Relaxed structures from a DFT study of these cases:
- the reaction Mg* + 2 Cl* → Mg vacancy + MgCl2(g) at a top Mg atom (originally bonded to 5 Cl) on MgCl2(10-14)
- the reaction Mg(NH3)* + 2 Cl* → Mg vacancy + MgCl2(NH3)(g) at a top Mg atom (originally bonded to 5 Cl) on MgCl2(10-14)
- the reaction Mg* + NH3(g) → Mg(NH3)* at a top Mg atom (originally bonded to 5 Cl) on MgCl2(10-14)
- the etch reaction MgCl2(s) + NH3(g) → MgCl2(NH3)(g) of bulk MgCl2 (R-3m)
- the reaction Mg* + 2 Cl* + NH3(g) → Mg vacancy + MgCl2(NH3)(g) at a top Mg atom (originally bonded to 5 Cl) on MgCl2(10-14)
- a top Mg atom (originally bonded to 5 Cl) carrying 1 NH3 on MgCl2(10-14)

They can include metastable forms and reference structures, such as a clean host or a free molecule. Learned potentials proposed many of the starting structures, and made any amorphous part.

A slab (48 Cl, 3 H, 24 Mg and 1 N atoms), relaxed in r2SCAN+rVV10 with the first 18 atoms held:
76
Lattice="13.0282 0 0 -5.1109 11.9838 0 0 0 27.5" pbc="T T F"
Cl 9.892 1.832 6.002
Cl 6.869 3.83 6.003
Cl 3.846 5.826 6.003
Cl 0.823 7.823 6.002
Cl -2.2 9.82 6
Cl 7.805 11.818 6
Cl 5.068 1.102 6.438
Cl 2.045 3.099 6.439
Cl -0.978 5.096 6.438
Cl 9.027 7.093 6.437
Cl 6.004 9.091 6.437
Cl 2.981 11.088 6.437
Mg 7.574 1.609 6.532
Mg 4.551 3.606 6.533
Mg 1.528 5.603 6.533
Mg -1.496 7.6 6.531
Mg 8.51 9.597 6.531
Mg 5.486 11.595 6.531
Mg 4.964 0.94 8.917
Mg 1.928 2.928 8.92
Mg -1.091 4.925 8.929
Mg 8.916 6.919 8.919
Mg 5.896 8.931 8.916
Mg 2.876 10.929 8.92
Cl 2.513 0.509 8.963
Cl 7.437 1.395 8.96
Cl -0.528 2.506 8.994
Cl 4.404 3.388 8.957
Cl 9.491 4.495 8.994
Cl 1.38 5.381 8.958
Cl 6.461 6.508 8.963
Cl -1.642 7.377 8.957
Cl 3.444 8.507 8.966
Cl 8.367 9.377 8.955
Cl 0.424 10.502 8.966
Cl 5.345 11.384 8.959
Cl 4.901 0.842 11.434
Cl 1.879 2.835 11.432
Cl 6.942 3.97 11.423
Cl 3.92 5.963 11.433
Cl 8.849 6.837 11.432
Cl 0.909 7.952 11.438
Cl 5.831 8.835 11.433
Cl -2.102 9.941 11.433
Cl 2.811 10.831 11.436
Cl 7.906 11.939 11.423
Mg 2.453 0.416 11.476
Mg -0.587 2.411 11.52
Mg 9.427 4.403 11.52
Cl -1.147 4.84 11.456
Mg 6.399 6.416 11.476
Mg 3.381 8.416 11.479
Mg 0.366 10.408 11.479
Cl 9.988 1.976 11.619
Mg 6.775 3.742 13.83
Mg 7.76 11.697 13.829
Mg 3.768 5.739 13.851
Mg 0.762 7.733 13.855
Mg -2.251 9.715 13.85
Cl 2.357 0.218 13.962
Cl -0.565 2.215 13.995
Cl 9.239 4.346 13.995
Cl 6.255 6.252 13.962
Cl 3.259 8.239 13.969
Cl 0.25 10.226 13.969
Mg 9.869 1.799 14.154
Cl 7.453 1.527 14.356
Cl 4.46 3.522 14.397
Cl 1.454 5.515 14.413
Cl -1.55 7.499 14.413
Cl 8.465 9.481 14.396
Cl 5.456 11.452 14.353
N 10.127 2.183 16.258
H 10.702 2.999 16.439
H 10.565 1.392 16.718
H 9.232 2.334 16.711

A molecule (2 Cl, 3 H, 1 Mg and 1 N atoms), relaxed in r2SCAN+rVV10:
7
pbc="F F F"
Mg 0.399 1.144 0.054
Cl -0.303 1.944 1.989
Cl 1.484 1.473 -1.843
N -0.303 -0.87 -0.038
H -1.223 -0.972 0.376
H 0.3 -1.519 0.458
H -0.354 -1.2 -0.997
